Relaxed structures: Fm-3m Ag(111) on F-43m AlSb(110)

15 cells of Ag(111) on 4 of AlSb(110), with [10-1] along [1-10]; the film is strained by +0.7% and −1.4% in the plane and +0.4% along its normal. The learned potential PET-MAD placed the film on the substrate, for up to three pairs of terminations. DFT then relaxed up to 6 Å on each side of the interface, with the rest of the substrate held and the rest of the film rigid, and the same atoms of each slab alone.

The strained slab of Fm-3m Ag(111) alone (Ag75), relaxed in r2SCAN+rVV10:
75
Lattice="-8.7189 0 0 -4.3594 -12.3304 0 0 0 23.04" pbc="T T F"
Ag -12.627 -11.157 6.795
Ag -9.722 -11.157 6.795
Ag -6.815 -11.158 6.795
Ag -11.175 -8.69 6.796
Ag -8.269 -8.692 6.798
Ag -5.362 -8.693 6.796
Ag -9.722 -6.222 6.795
Ag -6.815 -6.223 6.795
Ag -3.908 -6.221 6.797
Ag -8.268 -3.758 6.795
Ag -5.362 -3.759 6.794
Ag -2.456 -3.758 6.795
Ag -6.816 -1.292 6.796
Ag -3.909 -1.293 6.794
Ag -1.003 -1.293 6.795
Ag -11.174 -10.359 9.166
Ag -8.268 -10.36 9.165
Ag -5.362 -10.36 9.165
Ag -9.721 -7.893 9.165
Ag -6.815 -7.894 9.166
Ag -3.909 -7.893 9.164
Ag -8.268 -5.428 9.166
Ag -5.362 -5.428 9.167
Ag -2.455 -5.428 9.168
Ag -9.721 -2.963 9.165
Ag -6.815 -2.961 9.165
Ag -3.908 -2.962 9.165
Ag -8.268 -0.496 9.165
Ag -5.361 -0.496 9.164
Ag -2.455 -0.496 9.164
Ag -11.175 -12.035 11.519
Ag -8.269 -12.035 11.519
Ag -5.363 -12.035 11.519
Ag -9.722 -9.569 11.519
Ag -6.816 -9.569 11.519
Ag -3.909 -9.569 11.519
Ag -11.175 -7.103 11.519
Ag -8.269 -7.103 11.519
Ag -5.362 -7.103 11.519
Ag -9.722 -4.637 11.519
Ag -6.816 -4.637 11.519
Ag -3.909 -4.637 11.519
Ag -8.269 -2.171 11.519
Ag -5.362 -2.171 11.519
Ag -2.456 -2.171 11.519
Ag -12.628 -11.223 13.877
Ag -9.721 -11.223 13.877
Ag -6.815 -11.223 13.877
Ag -11.175 -8.757 13.877
Ag -8.268 -8.757 13.877
Ag -5.362 -8.757 13.877
Ag -9.721 -6.291 13.877
Ag -6.815 -6.291 13.877
Ag -3.909 -6.291 13.877
Ag -8.268 -3.825 13.877
Ag -5.362 -3.825 13.877
Ag -2.456 -3.825 13.877
Ag -6.815 -1.359 13.877
Ag -3.909 -1.359 13.877
Ag -1.002 -1.359 13.877
Ag -11.175 -10.405 16.246
Ag -8.269 -10.405 16.246
Ag -5.363 -10.405 16.246
Ag -9.722 -7.938 16.246
Ag -6.816 -7.938 16.246
Ag -3.91 -7.938 16.246
Ag -8.269 -5.472 16.246
Ag -5.363 -5.472 16.246
Ag -2.457 -5.472 16.246
Ag -9.722 -3.006 16.246
Ag -6.816 -3.006 16.246
Ag -3.91 -3.006 16.246
Ag -8.269 -0.54 16.246
Ag -5.363 -0.54 16.246
Ag -2.457 -0.54 16.246
